Relaxed structures from a DFT study of interstitial O in a stack of amorphous ZrO2 between TiN(001) electrodes

They can include metastable forms and reference structures, such as a clean host or a free molecule. Learned potentials proposed many of the starting structures, and made any amorphous part.

A periodic cell (N65O105Ti65Zr52), relaxed in r2SCAN:
287
Lattice="10.79 0 0 0 10.79 0 -0.0182 1.309 27.4217" pbc="T T T"
N 3.233 1.671 0.049
N 7.338 2.485 0.011
Ti 9.458 2.87 0.032
N 4.047 8.335 0.001
N 5.713 0.015 0.136
Ti 1.22 1.272 0.053
Ti 5.266 2.054 0.11
N 0.724 3.316 0.067
Ti 2.764 3.75 0.065
Ti 6.932 4.575 0.064
Ti 0.344 5.342 0.067
N 2.374 5.811 0.096
Ti 4.452 6.25 0.063
N 6.547 6.644 0.06
Ti 1.978 7.915 0.137
Ti 6.158 8.714 0.076
N 8.193 9.125 0.067
Ti 10.276 9.578 0.094
Ti 3.647 10.424 0.067
Ti 7.745 0.386 0.162
N 1.577 9.985 0.151
Ti 9.887 0.84 2.117
N 9.445 2.906 2.117
N 2.805 3.743 2.143
Ti 4.883 4.171 2.116
N 6.955 4.568 2.115
Ti 9.019 4.969 2.095
N 0.314 5.395 2.135
N 4.467 6.234 2.146
N 8.621 7.051 2.101
Ti 10.702 7.477 2.132
Ti 4.044 8.313 2.14
N 7.797 0.417 2.194
N 1.155 1.257 2.159
Ti 3.221 1.662 2.176
N 5.297 2.086 2.172
Ti 7.371 2.499 2.158
Ti 0.725 3.324 2.168
Ti 2.392 5.812 2.178
Ti 6.553 6.636 2.16
N 1.978 7.894 2.183
N 6.133 8.718 2.154
Ti 8.208 9.123 2.18
N 10.284 9.551 2.173
Ti 1.568 9.979 2.199
N 3.642 10.389 2.174
Ti 5.71 10.801 2.207
Ti 6.965 4.569 4.227
N 9.04 4.985 4.241
Ti 0.314 5.392 4.241
N 6.555 6.646 4.246
Ti 7.817 0.421 4.269
N 9.875 0.836 4.283
Ti 1.144 1.26 4.279
N 3.232 1.669 4.285
Ti 5.308 2.09 4.28
N 7.385 2.496 4.253
Ti 9.456 2.904 4.265
N 0.737 3.327 4.279
Ti 2.823 3.747 4.272
N 4.893 4.16 4.253
N 2.4 5.821 4.265
Ti 4.476 6.235 4.259
Ti 8.638 7.055 4.252
N 10.699 7.475 4.259
Ti 1.992 7.889 4.261
N 4.065 8.31 4.274
Ti 6.134 8.722 4.271
N 8.219 9.131 4.276
Ti 10.287 9.56 4.284
N 1.574 9.968 4.292
Ti 3.65 10.38 4.305
N 5.727 10.794 4.297
Ti 7.395 2.495 6.345
N 6.974 4.572 6.341
Ti 6.57 6.655 6.33
N 7.813 0.414 6.405
N 1.162 1.255 6.375
Ti 3.23 1.658 6.413
N 5.321 2.083 6.386
N 9.465 2.914 6.38
Ti 0.751 3.348 6.394
N 2.822 3.757 6.359
Ti 4.898 4.165 6.398
Ti 9.042 4.997 6.383
N 0.328 5.405 6.372
Ti 2.395 5.836 6.353
N 4.485 6.244 6.368
N 8.639 7.062 6.366
Ti 10.71 7.488 6.367
N 2 7.898 6.415
Ti 4.084 8.311 6.399
N 6.15 8.724 6.393
Ti 8.22 9.116 6.369
N 10.299 9.55 6.404
Ti 1.586 9.961 6.392
N 3.661 10.375 6.392
Ti 5.741 10.798 6.395
Ti 9.891 0.832 6.459
Ti 1.092 1.25 8.426
Ti 5.424 2.066 8.434
Ti 2.835 3.845 8.392
Ti 6.979 4.588 8.427
Ti 0.316 5.476 8.439
N 6.573 6.659 8.401
Ti 8.613 7.073 8.444
Ti 3.675 10.274 8.432
N 3.242 1.641 8.455
N 7.397 2.483 8.451
Ti 9.397 2.92 8.464
N 0.772 3.375 8.52
N 4.906 4.178 8.527
N 9.04 5.003 8.543
N 2.41 5.835 8.476
Ti 4.492 6.32 8.451
N 10.727 7.472 8.5
Ti 6.191 8.711 8.483
N 8.233 9.109 8.504
Ti 10.329 9.48 8.473
N 1.585 9.977 8.517
Ti 7.831 11.187 8.468
N 9.871 0.823 8.639
Ti 2.011 7.869 8.56
N 4.105 8.309 8.55
N 5.766 10.808 8.568
O 2.96 3.571 10.443
O 6.922 4.516 10.421
O 9.557 2.972 10.494
O 4.574 6.336 10.541
O 8.601 6.969 10.487
Zr 3.114 1.476 10.555
O 1.068 1.564 10.593
O 5.173 2.087 10.602
O 2.241 7.985 10.607
O 6.217 8.804 10.596
O 10.122 9.46 10.638
O 3.932 10.353 10.656
O 7.904 10.929 10.705
Zr 4.932 4.381 10.764
Zr 9.943 0.839 10.924
Zr 0.875 3.822 10.856
Zr 8.821 5.005 10.934
Zr 5.944 11.028 11.243
Zr 4.234 8.225 11.366
Zr 8.184 8.69 11.405
Zr 0.807 8.587 11.882
O 1.907 5.079 12.139
O 10.367 4.343 12.481
O 3.189 1.574 12.633
O 0.619 10.489 12.586
O 10.117 7.589 12.7
O 9.575 1.609 12.777
O 5.257 4.269 12.817
O 7.893 4.815 12.83
O 5.51 9.75 12.783
O 7.471 7.47 13.008
O 2.712 8.848 13.017
O 6.26 1.353 13.061
O 4.721 7.153 13.076
O 8.477 9.844 13.241
Zr 8.956 3.323 13.726
Zr 4.669 2.507 13.753
Zr 6.316 5.946 13.752
Zr 2.377 10.854 13.769
Zr 1.282 4.776 13.909
Zr 9.861 11.047 14.345
O 3.016 3.7 14.437
Zr 8.995 7.787 14.461
Zr 6.495 10.425 14.451
O 1.011 1.147 14.677
O 1.858 6.531 14.708
Zr 3.575 7.756 14.745
O 4.224 11.419 14.746
O 10.625 3.491 14.913
O 8.21 1.38 14.98
O 10.548 9.188 14.961
O 7.905 3.954 15.314
O 4.814 6.008 15.281
O 10.075 6.171 15.426
O 7.437 6.589 15.461
O 5.182 8.929 15.458
O 2.493 9.654 15.531
O 5.331 3.054 15.628
O 7.803 9.147 15.58
Zr 3.924 4.464 16.166
O 6.144 11.283 16.45
Zr 0.559 2.431 16.525
O 10.345 11.39 16.521
Zr 7.244 2.362 16.582
O 1.833 4.415 16.58
Zr 4.039 10.713 16.688
Zr 8.767 5.201 16.781
Zr 1.1 6.353 16.789
O 3.03 7.301 16.779
Zr 0.659 9.718 16.755
O 2.503 1.585 16.936
Zr 6.623 8.107 16.96
O 10.665 7.944 17.333
O 9.329 3.046 17.351
O 6.978 4.29 17.629
O 8.092 6.799 17.947
O 10.502 5.309 18.023
O 5.058 9.302 17.973
O 4.187 4.004 18.134
O 2.354 9.701 18.091
O 5.348 6.768 18.157
O 4.502 1.026 18.394
O 7.64 9.285 18.366
O 7.624 1.546 18.452
O 0.798 2.596 18.616
Zr 3.034 2.461 18.713
Zr 3.651 7.795 18.745
O 10.561 9.928 18.701
O 1.893 6.593 18.802
Zr 9.297 8.246 18.961
Zr 6.287 10.859 18.974
Zr 6.226 5.237 19.196
Zr 9.436 2.438 19.415
Zr 0.829 5.235 19.834
Zr 1.394 10.242 19.825
O 7.918 3.938 20.117
O 2.424 3.82 20.346
O 9.995 6.576 20.347
O 2.598 1.096 20.369
O 3.429 9.369 20.428
O 5.491 1.439 20.638
O 7.207 6.479 20.596
O 3.938 6.693 20.557
O 0.014 11.767 20.597
O 5.353 4.17 20.709
O 5.994 9.784 20.661
O 10.378 3.794 20.848
O 8.263 1.476 20.9
O 9.131 9.002 20.859
O 1.156 8.739 21.049
Zr 6.724 2.721 21.527
Zr 8.709 5.292 21.543
Zr 4.177 10.993 21.516
O 1.577 6.112 21.585
Zr 3.656 4.906 21.709
Zr 1.417 2.333 21.755
Zr 6.918 8.292 21.794
Zr 10.496 7.748 22.084
Zr 3.087 7.981 22.088
Zr 9.502 11.023 22.113
O 5.258 7.876 22.581
O 3.229 1.732 22.699
O 7.648 4.136 22.845
O 8.401 7.086 22.823
O 7.643 9.996 22.81
O 2.007 3.919 23.009
O 0.344 1.453 23.117
O 10.252 5.684 23.111
O 3.585 9.777 23.083
O 10.254 9.458 23.201
O 4.705 4.242 23.322
O 3.379 6.307 23.303
O 6.186 1.85 23.396
O 8.783 1.477 23.488
O 1.315 7.794 23.474
Zr 1.419 5.744 23.917
Zr 7.154 11.138 24.328
Zr 3.263 2.775 24.593
Zr 7.084 3.521 24.777
Zr 4.702 5.702 24.946
Zr 8.928 6.263 24.855
Zr 10.15 2.021 25.009
Zr 0.079 8.92 25.106
O 6.877 5.629 25.181
Zr 3.931 9.669 25.169
O 9.178 4.078 25.259
O 1.281 2.603 25.39
O 2.804 4.909 25.371
O 0.186 6.63 25.414
O 4.385 7.623 25.439
O 8.827 8.21 25.381
O 5.959 10.025 25.426
O 3.662 11.748 25.409
O 5.16 3.46 25.524
O 10.223 10.854 25.493
O 7.814 1.808 25.611
O 1.981 9.315 25.551
N 4.838 5.5 27.337
N 8.979 6.248 27.321
N 9.888 2.142 27.361
Ti 8.552 8.388 27.403
N 10.689 8.787 27.398

A periodic cell (N65O105Ti65Zr52, net moment 0.9 μB), relaxed in r2SCAN:
287
Lattice="10.79 0 0 0 10.79 0 -0.0182 1.309 27.4217" pbc="T T T"
Ti 1.222 1.27 0.041
N 7.346 2.489 0.02
Ti 9.461 2.878 0.02
N 4.044 8.333 0.004
N 5.715 0.016 0.136
N 3.238 1.67 0.051
Ti 5.272 2.059 0.101
N 0.73 3.315 0.073
Ti 2.772 3.749 0.06
Ti 6.946 4.579 0.054
Ti 0.345 5.345 0.067
N 2.38 5.809 0.101
Ti 4.454 6.247 0.057
N 6.551 6.646 0.065
Ti 1.97 7.91 0.122
Ti 6.157 8.715 0.068
N 8.193 9.127 0.073
Ti 10.278 9.573 0.077
Ti 3.651 10.424 0.06
Ti 7.75 0.39 0.158
N 1.579 9.984 0.152
Ti 9.891 0.84 2.121
N 9.45 2.907 2.115
N 2.811 3.743 2.141
Ti 4.889 4.172 2.119
N 6.96 4.569 2.111
Ti 9.025 4.972 2.104
N 0.318 5.396 2.139
N 4.471 6.235 2.144
N 8.626 7.053 2.108
Ti 10.703 7.478 2.149
Ti 4.049 8.313 2.146
N 7.8 0.418 2.192
N 1.159 1.257 2.158
Ti 3.224 1.663 2.176
N 5.301 2.087 2.169
Ti 7.378 2.5 2.159
Ti 0.729 3.321 2.17
Ti 2.396 5.811 2.179
Ti 6.557 6.639 2.162
N 1.98 7.894 2.177
N 6.135 8.719 2.151
Ti 8.21 9.125 2.183
N 10.287 9.551 2.169
Ti 1.57 9.98 2.196
N 3.645 10.388 2.171
Ti 5.713 10.801 2.204
Ti 6.968 4.569 4.228
N 9.044 4.985 4.247
Ti 0.319 5.391 4.245
N 6.558 6.647 4.248
Ti 7.82 0.421 4.27
N 9.879 0.836 4.284
Ti 1.148 1.26 4.282
N 3.236 1.669 4.285
Ti 5.312 2.09 4.281
N 7.389 2.497 4.254
Ti 9.459 2.904 4.268
N 0.741 3.327 4.28
Ti 2.827 3.746 4.272
N 4.897 4.159 4.255
N 2.404 5.821 4.267
Ti 4.479 6.234 4.26
Ti 8.641 7.056 4.259
N 10.703 7.475 4.263
Ti 1.995 7.889 4.261
N 4.068 8.31 4.275
Ti 6.137 8.722 4.269
N 8.222 9.131 4.277
Ti 10.291 9.561 4.286
N 1.578 9.968 4.291
Ti 3.653 10.381 4.304
N 5.73 10.794 4.296
Ti 7.398 2.494 6.346
N 6.976 4.572 6.343
Ti 6.572 6.655 6.332
N 7.817 0.414 6.406
N 1.165 1.255 6.376
Ti 3.234 1.657 6.413
N 5.324 2.083 6.387
N 9.468 2.913 6.383
Ti 0.754 3.348 6.394
N 2.826 3.757 6.361
Ti 4.902 4.164 6.397
Ti 9.045 4.995 6.385
N 0.332 5.405 6.375
Ti 2.399 5.837 6.355
N 4.489 6.243 6.369
N 8.642 7.061 6.37
Ti 10.714 7.488 6.364
N 2.004 7.898 6.417
Ti 4.087 8.311 6.395
N 6.153 8.724 6.395
Ti 8.223 9.116 6.371
N 10.303 9.55 6.406
Ti 1.59 9.96 6.394
N 3.664 10.375 6.392
Ti 5.744 10.798 6.396
Ti 9.894 0.832 6.458
Ti 1.095 1.251 8.426
Ti 5.425 2.066 8.435
Ti 2.837 3.844 8.395
Ti 6.982 4.586 8.43
Ti 0.319 5.475 8.442
N 6.576 6.659 8.401
Ti 8.616 7.072 8.447
Ti 3.68 10.273 8.434
N 3.244 1.64 8.456
N 7.4 2.482 8.452
Ti 9.401 2.917 8.469
N 0.775 3.374 8.521
N 4.908 4.178 8.527
N 9.042 5.001 8.545
N 2.413 5.834 8.477
Ti 4.494 6.319 8.453
N 10.731 7.471 8.499
N 4.108 8.309 8.546
Ti 6.195 8.711 8.488
N 8.236 9.108 8.503
Ti 10.331 9.48 8.476
N 1.588 9.976 8.517
Ti 7.835 11.186 8.471
N 9.875 0.821 8.641
Ti 2.014 7.869 8.567
N 5.769 10.807 8.566
O 2.961 3.571 10.444
O 6.921 4.514 10.42
O 9.56 2.969 10.495
O 4.576 6.337 10.54
O 8.601 6.965 10.487
Zr 3.116 1.474 10.559
O 1.07 1.565 10.591
O 5.174 2.087 10.6
O 2.242 7.986 10.607
O 6.221 8.802 10.595
O 10.125 9.456 10.636
O 3.937 10.353 10.65
O 7.909 10.928 10.702
Zr 4.931 4.382 10.772
Zr 9.95 0.83 10.939
Zr 0.876 3.822 10.866
Zr 8.82 5.002 10.94
Zr 5.949 11.028 11.247
Zr 4.239 8.227 11.374
Zr 8.19 8.685 11.414
Zr 0.808 8.584 11.889
O 1.901 5.072 12.149
O 10.359 4.343 12.481
O 3.185 1.565 12.63
O 0.615 10.49 12.578
O 10.104 7.595 12.695
O 9.57 1.604 12.778
O 5.257 4.265 12.816
O 7.887 4.816 12.828
O 5.504 9.746 12.78
O 7.468 7.47 13.013
O 2.71 8.851 13.017
O 6.258 1.349 13.059
O 4.72 7.151 13.077
O 8.474 9.845 13.238
Zr 8.943 3.318 13.727
Zr 4.662 2.503 13.755
Zr 6.314 5.945 13.761
Zr 2.369 10.853 13.777
Zr 1.268 4.775 13.925
O 3.012 3.692 14.422
Zr 9.854 11.044 14.355
Zr 8.993 7.787 14.467
Zr 6.488 10.423 14.456
O 0.998 1.149 14.671
O 1.843 6.543 14.695
Zr 3.567 7.752 14.748
O 4.219 11.413 14.741
O 10.608 3.482 14.907
O 8.205 1.382 14.98
O 10.547 9.187 14.96
O 7.889 3.958 15.307
O 4.804 6.002 15.277
O 10.069 6.16 15.414
O 7.434 6.593 15.465
O 5.177 8.928 15.459
O 2.483 9.655 15.535
O 5.32 3.05 15.624
O 7.802 9.152 15.579
Zr 3.907 4.458 16.159
O 6.138 11.282 16.441
Zr 0.556 2.429 16.521
O 1.804 4.422 16.529
O 10.342 11.383 16.527
Zr 7.231 2.366 16.58
Zr 4.031 10.708 16.687
Zr 8.763 5.196 16.781
Zr 1.087 6.357 16.787
O 3.019 7.301 16.77
Zr 0.646 9.708 16.772
O 2.502 1.588 16.922
Zr 6.619 8.11 16.967
O 9.322 3.05 17.345
O 10.634 7.936 17.326
O 6.966 4.288 17.621
O 10.498 5.309 18.022
O 8.074 6.781 17.957
O 5.055 9.304 17.975
O 4.147 3.997 18.117
O 5.339 6.771 18.137
O 2.342 9.694 18.098
O 4.495 1.018 18.386
O 7.617 1.546 18.441
O 7.63 9.275 18.379
O 0.799 2.595 18.603
Zr 3.025 2.447 18.714
Zr 3.644 7.799 18.742
O 10.551 9.902 18.718
O 1.888 6.595 18.792
Zr 9.287 8.229 18.991
Zr 6.282 10.866 18.975
Zr 6.25 5.271 19.187
Zr 9.43 2.451 19.408
Zr 0.831 5.249 19.844
Zr 1.383 10.224 19.849
O 7.927 3.958 20.101
O 2.425 3.814 20.343
O 2.587 1.089 20.374
O 10.004 6.575 20.358
O 3.433 9.371 20.425
O 3.945 6.701 20.539
O 0.004 0.983 20.59
O 5.462 1.471 20.618
O 7.221 6.511 20.575
O 5.363 4.2 20.687
O 5.993 9.821 20.681
O 10.389 3.789 20.838
O 8.239 1.498 20.885
O 9.1 9.007 20.876
O 1.161 8.728 21.072
Zr 6.705 2.742 21.515
Zr 8.722 5.303 21.531
Zr 4.177 11.002 21.513
O 1.618 6.091 21.582
Zr 1.413 2.346 21.742
Zr 3.66 4.913 21.695
Zr 6.914 8.304 21.793
Zr 3.074 7.981 22.073
Zr 9.482 11.05 22.1
Zr 10.455 7.766 22.155
O 5.254 7.89 22.576
O 3.221 1.728 22.703
O 7.651 4.134 22.833
O 8.353 7.053 22.824
O 7.66 9.98 22.84
O 2.028 3.918 23.011
O 0.319 1.518 23.113
O 10.266 5.646 23.098
O 3.579 9.782 23.082
O 10.341 9.569 23.166
O 4.723 4.239 23.305
O 3.402 6.304 23.296
O 6.162 1.837 23.367
O 8.759 1.492 23.488
O 1.359 7.789 23.472
Zr 1.436 5.743 23.909
Zr 7.13 11.152 24.323
Zr 3.271 2.774 24.582
Zr 7.112 3.548 24.767
Zr 8.987 6.314 24.787
Zr 4.719 5.703 24.922
Zr 10.149 2.013 24.993
Zr 0.057 8.869 25.031
Zr 3.91 9.662 25.147
O 6.882 5.636 25.186
O 9.184 4.082 25.266
O 1.288 2.6 25.398
O 2.822 4.909 25.37
O 0.223 6.611 25.439
O 4.389 7.621 25.446
O 8.815 8.247 25.421
O 5.942 10.031 25.433
O 3.661 11.744 25.415
O 5.174 3.465 25.519
O 10.229 10.857 25.501
O 7.802 1.815 25.613
O 1.973 9.303 25.562
N 4.847 5.501 27.343
N 8.991 6.256 27.346
N 9.891 2.143 27.367
Ti 8.563 8.392 27.393
N 10.691 8.785 27.413

A periodic cell (N65O104Ti65Zr52), relaxed in r2SCAN:
286
Lattice="10.79 0 0 0 10.79 0 -0.0182 1.309 27.4217" pbc="T T T"
Ti 9.379 2.868 0.012
Ti 6.885 4.513 0.035
Ti 8.494 7.022 0.037
Ti 7.706 0.386 0.052
Ti 1.072 1.238 0.076
Ti 5.249 2.036 0.052
N 0.66 3.305 0.053
Ti 2.712 3.772 0.071
Ti 0.272 5.329 0.083
N 2.329 5.802 0.08
Ti 4.433 6.238 0.056
N 6.497 6.618 0.065
Ti 1.972 7.896 0.124
Ti 6.091 8.729 0.052
Ti 10.261 9.542 0.095
N 1.514 9.964 0.141
Ti 3.596 10.383 0.078
N 5.659 10.792 0.083
N 7.752 0.4 2.128
Ti 9.819 0.815 2.09
Ti 3.184 1.65 2.116
N 5.25 2.068 2.132
Ti 7.313 2.464 2.123
N 9.393 2.885 2.1
N 2.76 3.727 2.132
Ti 4.839 4.146 2.113
N 6.909 4.546 2.107
Ti 8.974 4.95 2.094
N 0.269 5.377 2.137
N 4.427 6.216 2.136
N 8.578 7.033 2.112
Ti 10.662 7.46 2.122
Ti 4.014 8.306 2.116
N 6.093 8.707 2.139
Ti 8.158 9.112 2.129
N 1.103 1.24 2.16
Ti 0.682 3.308 2.157
Ti 2.349 5.793 2.168
Ti 6.508 6.619 2.156
N 1.942 7.88 2.172
N 10.236 9.532 2.156
Ti 1.517 9.965 2.191
N 3.6 10.373 2.159
Ti 5.681 10.795 2.17
N 7.348 2.477 4.233
Ti 9.416 2.885 4.248
N 4.857 4.142 4.241
Ti 6.932 4.547 4.224
N 9.004 4.967 4.237
Ti 0.275 5.377 4.232
N 6.52 6.631 4.238
Ti 8.597 7.04 4.229
N 10.666 7.46 4.25
Ti 1.966 7.875 4.249
N 8.184 9.118 4.248
Ti 7.783 0.406 4.258
N 9.836 0.818 4.261
Ti 1.108 1.244 4.272
N 3.196 1.654 4.253
Ti 5.273 2.07 4.264
N 0.7 3.312 4.268
Ti 2.786 3.728 4.25
N 2.366 5.805 4.257
Ti 4.445 6.223 4.251
N 4.034 8.296 4.259
Ti 6.1 8.712 4.256
Ti 10.251 9.541 4.26
N 1.54 9.952 4.28
Ti 3.614 10.367 4.281
N 5.694 10.781 4.267
Ti 7.369 2.48 6.338
N 2.794 3.741 6.35
N 6.947 4.556 6.337
Ti 2.366 5.823 6.343
Ti 6.546 6.643 6.32
N 7.789 0.4 6.383
Ti 9.863 0.815 6.435
N 1.134 1.24 6.365
Ti 3.206 1.64 6.404
N 5.295 2.068 6.37
N 9.438 2.898 6.374
Ti 0.723 3.333 6.382
Ti 4.87 4.147 6.377
Ti 9.017 4.981 6.373
N 0.301 5.39 6.366
N 4.46 6.229 6.358
N 8.614 7.047 6.358
Ti 10.683 7.474 6.358
N 1.975 7.883 6.406
Ti 4.056 8.301 6.386
N 6.126 8.711 6.38
Ti 8.199 9.102 6.359
N 10.275 9.536 6.395
Ti 1.559 9.945 6.378
N 3.635 10.361 6.372
Ti 5.718 10.783 6.376
Ti 1.071 1.24 8.412
N 3.22 1.625 8.445
Ti 5.402 2.053 8.422
N 7.377 2.469 8.443
Ti 2.811 3.827 8.387
Ti 6.964 4.575 8.424
Ti 0.295 5.457 8.436
Ti 4.469 6.308 8.439
N 6.555 6.646 8.391
Ti 8.597 7.059 8.449
Ti 3.66 10.26 8.42
Ti 9.382 2.903 8.472
N 0.752 3.36 8.511
N 4.885 4.167 8.514
N 9.021 4.986 8.538
N 2.388 5.82 8.467
N 10.707 7.459 8.49
N 4.087 8.295 8.527
Ti 6.177 8.696 8.477
N 8.22 9.093 8.486
Ti 10.313 9.469 8.475
N 1.567 9.963 8.502
Ti 7.822 11.173 8.453
N 9.858 0.809 8.632
Ti 1.993 7.859 8.566
N 5.752 10.795 8.551
O 2.947 3.551 10.429
O 6.902 4.512 10.415
O 9.541 2.956 10.505
O 4.558 6.331 10.522
O 8.601 6.949 10.489
Zr 3.103 1.453 10.553
O 1.053 1.551 10.581
O 5.16 2.08 10.584
O 2.244 7.99 10.609
O 6.225 8.782 10.574
O 10.146 9.456 10.647
O 3.933 10.335 10.631
O 7.917 10.921 10.68
Zr 4.91 4.383 10.774
Zr 0.869 3.821 10.884
Zr 9.943 0.813 10.988
Zr 8.797 4.985 10.971
Zr 5.955 11.017 11.214
Zr 4.258 8.216 11.386
Zr 8.195 8.67 11.436
Zr 0.838 8.592 11.914
O 1.926 5.059 12.144
O 10.373 4.352 12.492
O 3.249 1.522 12.609
O 0.678 10.496 12.615
O 10.149 7.577 12.703
O 5.546 9.737 12.745
O 9.661 1.603 12.82
O 5.283 4.271 12.792
O 7.891 4.793 12.865
O 6.334 1.33 13.011
O 7.504 7.466 13.024
O 2.765 8.84 13.031
O 4.755 7.133 13.079
O 8.576 9.859 13.2
Zr 4.747 2.481 13.7
Zr 9 3.314 13.772
Zr 6.313 5.945 13.799
Zr 2.456 10.827 13.789
Zr 1.339 4.776 13.949
O 3.059 3.632 14.346
Zr 6.532 10.409 14.442
Zr 9.928 11.028 14.413
Zr 9.06 7.783 14.473
O 1.876 6.591 14.691
O 4.327 11.404 14.707
O 1.125 1.114 14.778
Zr 3.619 7.763 14.784
O 10.7 3.448 14.903
O 8.284 1.376 15.008
O 10.634 9.194 15.008
O 4.726 5.908 15.298
O 8.005 3.944 15.377
O 5.33 8.842 15.372
O 10.104 6.178 15.456
O 7.45 6.591 15.468
O 7.902 9.177 15.514
O 5.446 3.014 15.564
O 2.618 9.711 15.563
Zr 3.929 4.254 16.162
O 1.814 4.486 16.382
O 6.201 11.283 16.442
Zr 0.778 2.462 16.505
Zr 7.329 2.328 16.643
O 10.452 11.407 16.616
Zr 4.096 10.904 16.722
O 2.925 2.102 16.814
Zr 8.822 5.214 16.838
Zr 1.16 6.409 16.771
O 2.993 7.538 16.815
Zr 0.783 9.774 16.848
Zr 6.702 8.13 16.923
O 9.444 3.043 17.397
O 10.776 7.981 17.404
O 7.04 4.264 17.659
O 8.24 6.898 17.889
O 5.017 9.326 17.898
O 5.546 6.72 18.04
O 2.37 10.492 18.014
O 10.586 5.348 18.054
O 4.235 4.121 18.195
O 7.778 9.403 18.197
O 4.638 1.136 18.502
O 7.651 1.517 18.523
O 1.056 2.544 18.575
O 2.139 6.33 18.684
Zr 3.841 7.575 18.736
Zr 3.175 2.532 18.871
Zr 9.314 8.343 18.945
O -0.006 9.861 18.88
Zr 6.272 10.699 19.053
Zr 6.109 5.074 19.218
Zr 9.51 2.398 19.369
Zr 0.843 5.402 19.861
Zr 1.616 10.455 19.937
O 8.005 3.795 20.126
O 3.087 8.858 20.217
O 4.33 6.183 20.326
O 6.161 9.131 20.261
O 9.899 6.623 20.35
O 2.425 3.979 20.499
O 0.133 1.159 20.56
O 5.379 3.639 20.638
O 7.132 6.244 20.591
O 2.799 1.267 20.745
O 10.473 3.827 20.783
O 8.467 1.245 20.884
O 9.125 9.021 20.917
O 5.682 11.698 20.897
O 1.473 6.74 21.312
Zr 6.963 2.449 21.47
Zr 8.649 5.272 21.543
O 0.928 9.525 21.567
Zr 4.019 4.781 21.717
Zr 1.256 2.601 21.773
Zr 6.733 8.143 21.856
Zr 10.553 7.861 21.988
Zr 3.022 8.107 22.149
Zr 9.751 10.932 22.067
Zr 4.355 11.77 22.38
O 4.947 7.812 22.573
O 7.899 3.812 22.789
O 3.273 2.643 22.905
O 7.964 6.77 22.951
O 7.206 9.685 22.997
O 0.285 1.424 23.116
O 10.18 6 23.079
O 3.216 6.114 23.144
O 3.605 10.018 23.063
O 1.193 4.035 23.17
O 5.389 4.752 23.209
O 5.952 2.003 23.25
O 9.872 9.296 23.408
O 1.336 7.888 23.541
O 8.648 11.857 23.59
Zr 1.334 5.798 23.981
Zr 6.929 3.466 24.621
Zr 4.701 5.738 24.848
Zr 8.8 6.254 24.809
Zr 7.936 10.224 24.763
Zr 9.967 2.023 24.969
Zr 3.011 2.814 25.066
Zr 0.151 8.854 25.138
O 9.077 4.029 25.19
Zr 4.02 9.676 25.171
O 6.841 5.609 25.279
O 3.652 11.738 25.307
O 5.038 3.554 25.436
O 2.752 4.985 25.374
O 0.067 6.68 25.438
O 4.359 7.629 25.395
O 8.639 8.272 25.388
O 6.026 10.061 25.439
O 1.087 2.516 25.487
O 2.003 9.392 25.534
O 10.086 10.773 25.494
N 9.777 2.11 27.326
N 8.924 6.24 27.322
N 3.133 2.96 27.378
N 7.266 3.751 27.382
N 4.787 5.484 27.354
N 10.655 8.765 27.383
N 4.009 9.626 27.4
N 8.118 10.409 27.384
